Relaxed point defects in AuPt7Sb16 (P-1)

Each is one defect in a periodic cell, named by the atoms that it adds and removes. Nearby atoms may have rearranged, and its site needn't be the most stable one. Unless it was free, the lattice is the bulk crystal's, which may come from another functional.

One Pt vacancy (Au4Pt27Sb64), relaxed in r2SCAN+rVV10:
95
Lattice="9.1964 9.1973 0.0033 0.0032 0.0015 13.0111 9.2068 -9.1983 26.0233" pbc="T T T"
Au 0 0 0
Pt 4.598 4.599 0.002
Sb 4.609 3.471 2.441
Sb 9.197 8.082 2.539
Pt 6.912 6.885 3.27
Sb 2.02 -1.103 5.612
Sb 3.345 2.343 5.697
Sb 6.89 3.448 5.696
Sb 8.202 6.883 5.691
Au 4.555 -0.002 6.494
Pt 4.6 4.599 6.507
Sb 9.149 7.976 8.85
Sb 4.586 3.441 8.94
Sb 8.057 4.583 8.946
Sb 3.393 -0.005 8.972
Pt 6.895 2.305 9.765
Pt 6.896 6.873 9.793
Pt 11.485 6.878 9.758
Sb 5.727 0.004 10.557
Sb 10.352 4.59 10.563
Sb 2.344 -1.189 12.163
Sb 3.451 2.304 12.188
Sb 6.896 3.455 12.196
Sb 8.032 6.847 12.193
Pt 4.603 -4.599 13.012
Pt 4.591 0 13.01
Au 9.202 -0.001 13.013
Pt 9.204 4.594 13.01
Sb 5.737 -2.298 13.831
Sb 6.847 1.184 13.846
Sb 10.389 2.349 13.838
Sb 11.501 5.743 13.827
Sb 3.431 0.007 15.448
Sb 9.198 -1.17 15.514
Sb 13.805 3.47 15.457
Sb 8.066 4.605 15.463
Pt 6.884 -2.293 16.267
Pt 6.906 2.314 16.273
Pt 11.513 2.295 16.265
Pt 11.502 6.882 16.264
Sb 5.741 0.014 17.033
Sb 4.591 -3.439 17.093
Sb 9.205 1.159 17.084
Sb 10.36 4.582 17.082
Sb 6.916 -5.782 18.74
Sb 8.024 -2.277 18.708
Sb 11.458 -1.17 18.688
Sb 12.664 2.322 18.686
Pt 4.605 -4.598 19.517
Pt 9.205 -4.546 19.517
Pt 9.203 0 19.519
Pt 9.202 4.546 19.52
Sb 6.948 1.171 20.349
Sb 10.383 2.277 20.33
Sb 11.491 5.782 20.297
Sb 5.742 -2.322 20.351
Sb 13.816 3.439 21.945
Sb 8.047 -4.582 21.956
Sb 9.201 -1.158 21.954
Sb 12.665 -0.014 22.005
Pt 6.905 -6.882 22.774
Pt 6.893 -2.295 22.773
Pt 11.5 -2.313 22.765
Pt 11.523 2.294 22.771
Sb 9.209 1.17 23.524
Sb 10.341 -4.604 23.575
Sb 4.601 -3.469 23.58
Sb 14.975 -0.006 23.59
Sb 6.905 -5.742 25.211
Sb 8.017 -2.348 25.2
Sb 11.559 -1.184 25.192
Sb 12.67 2.299 25.207
Pt 9.202 -4.594 26.028
Pt 13.815 0 26.028
Sb 10.375 -6.847 26.845
Sb 11.51 -3.455 26.841
Sb 14.955 -2.304 26.85
Sb 16.062 1.19 26.875
Sb 8.054 -4.589 28.475
Sb 12.68 -0.003 28.481
Pt 11.511 -6.873 29.245
Pt 6.921 -6.877 29.279
Pt 11.511 -2.305 29.273
Sb 10.349 -4.582 30.092
Sb 13.82 -3.441 30.098
Sb 15.014 0.005 30.065
Sb 9.257 -7.975 30.188
Au 13.851 0.003 32.544
Sb 10.205 -6.883 33.347
Sb 11.516 -3.447 33.341
Sb 15.061 -2.342 33.341
Sb 16.386 1.104 33.426
Pt 11.495 -6.885 35.768
Sb 9.209 -8.081 36.499
Sb 13.797 -3.47 36.597

One Au vacancy (Au3Pt28Sb64), relaxed in r2SCAN+rVV10:
95
Lattice="9.1964 9.1973 0.0033 0.0032 0.0015 13.0111 9.2068 -9.1983 26.0233" pbc="T T T"
Pt 4.598 4.599 0.002
Sb 9.139 8.014 2.328
Sb 4.577 3.448 2.434
Pt 6.895 6.882 3.274
Sb 2.239 -1.184 5.653
Sb 3.411 2.353 5.664
Sb 6.895 3.458 5.689
Sb 8.057 6.9 5.686
Pt 0.002 0.001 6.506
Au 4.591 -0.001 6.503
Pt 4.6 4.599 6.507
Sb 4.608 3.461 8.948
Sb 3.423 0.002 8.998
Sb 8.069 4.613 8.955
Sb 9.208 8.093 8.989
Pt 6.907 2.314 9.761
Pt 6.92 6.897 9.786
Pt 11.509 6.883 9.752
Sb 5.74 0.01 10.575
Sb 10.359 4.599 10.576
Sb 2.19 -1.085 12.137
Sb 3.393 2.305 12.222
Sb 6.898 3.471 12.19
Sb 8.18 6.933 12.219
Pt 4.603 -4.599 13.012
Pt 4.573 0.001 12.999
Au 9.202 -0.001 13.013
Pt 9.195 4.581 13.009
Sb 5.721 -2.283 13.824
Sb 6.845 1.187 13.833
Sb 10.394 2.344 13.834
Sb 11.494 5.791 13.791
Sb 3.411 0.001 15.426
Sb 13.809 3.447 15.441
Sb 8.048 4.599 15.446
Sb 9.195 -1.172 15.505
Pt 6.89 -2.304 16.26
Pt 6.895 2.311 16.266
Pt 11.51 2.295 16.26
Pt 11.48 6.893 16.251
Sb 5.744 0.005 17.007
Sb 4.592 -3.458 17.072
Sb 9.199 1.159 17.074
Sb 10.341 4.601 17.064
Sb 6.904 -5.745 18.711
Sb 8.047 -2.304 18.703
Sb 11.457 -1.182 18.694
Sb 12.631 2.346 18.685
Pt 4.605 -4.598 19.517
Pt 9.203 -4.599 19.526
Pt 9.203 0 19.519
Pt 9.203 4.599 19.512
Sb 6.949 1.182 20.343
Sb 10.36 2.304 20.335
Sb 11.502 5.745 20.327
Sb 5.776 -2.346 20.353
Sb 8.065 -4.6 21.974
Sb 9.207 -1.158 21.964
Sb 12.662 -0.005 22.031
Sb 13.814 3.459 21.965
Pt 6.927 -6.893 22.787
Pt 6.897 -2.295 22.777
Pt 11.512 -2.311 22.772
Pt 11.517 2.305 22.778
Sb 9.212 1.173 23.533
Sb 10.358 -4.599 23.592
Sb 4.597 -3.447 23.597
Sb 14.995 -0.001 23.612
Sb 6.912 -5.791 25.247
Sb 8.012 -2.344 25.204
Sb 11.562 -1.186 25.204
Sb 12.685 2.284 25.213
Pt 9.212 -4.581 26.028
Pt 13.833 0 26.039
Sb 10.227 -6.932 26.818
Sb 11.509 -3.471 26.847
Sb 15.013 -2.304 26.816
Sb 16.216 1.085 26.901
Sb 8.048 -4.599 28.462
Sb 12.666 -0.01 28.462
Pt 6.897 -6.882 29.285
Pt 11.487 -6.896 29.252
Pt 11.5 -2.313 29.277
Sb 9.199 -8.093 30.049
Sb 14.983 -0.002 30.04
Sb 10.338 -4.613 30.083
Sb 13.798 -3.46 30.09
Au 13.816 0.001 32.535
Sb 11.512 -3.457 33.349
Sb 10.349 -6.9 33.352
Sb 14.995 -2.352 33.374
Sb 16.168 1.184 33.384
Pt 11.512 -6.882 35.764
Sb 13.83 -3.448 36.604
Sb 9.267 -8.014 36.71

One Sb vacancy (Au4Pt28Sb63), relaxed in r2SCAN+rVV10:
95
Lattice="9.1964 9.1973 0.0033 0.0032 0.0015 13.0111 9.2068 -9.1983 26.0233" pbc="T T T"
Sb 4.636 3.41 2.414
Sb 9.188 8.035 2.495
Sb 2.263 -1.168 5.678
Sb 3.427 2.347 5.654
Sb 6.923 3.485 5.746
Sb 8.049 6.9 5.701
Pt 4.601 4.598 6.499
Pt 9.212 4.609 6.531
Sb 4.619 3.435 8.949
Sb 9.198 8.037 8.946
Sb 3.458 -0.004 9.007
Sb 8.04 4.579 8.994
Pt 6.902 2.287 9.79
Pt 6.9 6.891 9.764
Pt 11.487 6.877 9.758
Sb 5.773 0.003 10.634
Sb 10.343 4.584 10.601
Sb 2.279 -1.193 12.163
Sb 3.457 2.283 12.182
Sb 8.007 6.785 12.187
Sb 6.895 3.108 12.452
Pt 4.6 -4.575 13.016
Pt 4.505 -0.029 12.974
Pt 4.624 4.563 13.015
Pt 9.18 4.568 13.034
Sb 5.743 -2.232 13.818
Sb 11.489 5.736 13.837
Sb 10.321 2.318 13.854
Sb 3.437 0.015 15.417
Sb 9.162 -1.116 15.464
Sb 13.795 3.478 15.452
Sb 8.04 4.609 15.479
Pt 2.306 -2.29 16.262
Pt 6.896 -2.289 16.255
Pt 11.499 2.312 16.264
Pt 6.916 2.372 16.344
Sb 5.794 0.052 16.923
Sb 4.606 -3.433 17.075
Sb 9.191 1.178 17.079
Sb 10.353 4.614 17.085
Sb 6.904 -5.733 18.697
Sb 8.058 -2.291 18.69
Sb 11.454 -1.182 18.677
Sb 12.626 2.356 18.683
Pt 4.61 -4.587 19.515
Au 4.626 0.012 19.478
Pt 9.212 0.006 19.514
Sb 5.792 -2.33 20.345
Sb 10.36 2.306 20.343
Sb 11.513 5.749 20.336
Sb 6.962 1.17 20.356
Sb 8.065 -4.587 21.95
Sb 9.22 -1.153 21.963
Sb 12.642 -0.011 22.012
Sb 13.8 3.461 21.964
Pt 11.544 -2.341 22.746
Pt 6.905 -6.884 22.768
Pt 6.906 -2.295 22.773
Pt 11.509 2.3 22.781
Sb 10.357 -4.594 23.575
Sb 4.606 -3.448 23.59
Sb 14.969 0 23.585
Sb 9.209 1.166 23.566
Sb 11.615 -1.186 25.14
Sb 6.897 -5.725 25.202
Sb 8.025 -2.302 25.203
Sb 12.639 2.298 25.233
Pt 9.198 -4.569 26.011
Au 9.235 -0.004 26.01
Pt 13.837 -0.01 26.022
Au 18.367 -0.005 26.024
Sb 10.375 -6.82 26.834
Sb 11.525 -3.444 26.818
Sb 14.945 -2.323 26.841
Sb 16.057 1.203 26.861
Sb 8.05 -4.575 28.45
Sb 12.642 0.007 28.449
Pt 6.906 -6.869 29.277
Pt 11.504 -6.885 29.258
Pt 11.486 -2.286 29.251
Pt 16.096 -2.299 29.283
Sb 14.967 0.013 30.029
Sb 9.206 -8.028 30.083
Sb 10.346 -4.585 30.066
Sb 13.79 -3.472 30.059
Pt 9.212 -9.192 32.526
Pt 9.21 -4.593 32.513
Au 13.808 0.003 32.526
Sb 10.366 -6.89 33.338
Sb 11.511 -3.462 33.327
Sb 14.981 -2.35 33.367
Sb 16.157 1.187 33.354
Pt 11.511 -6.891 35.78
Sb 9.207 -8.028 36.538
Sb 13.842 -3.495 36.617
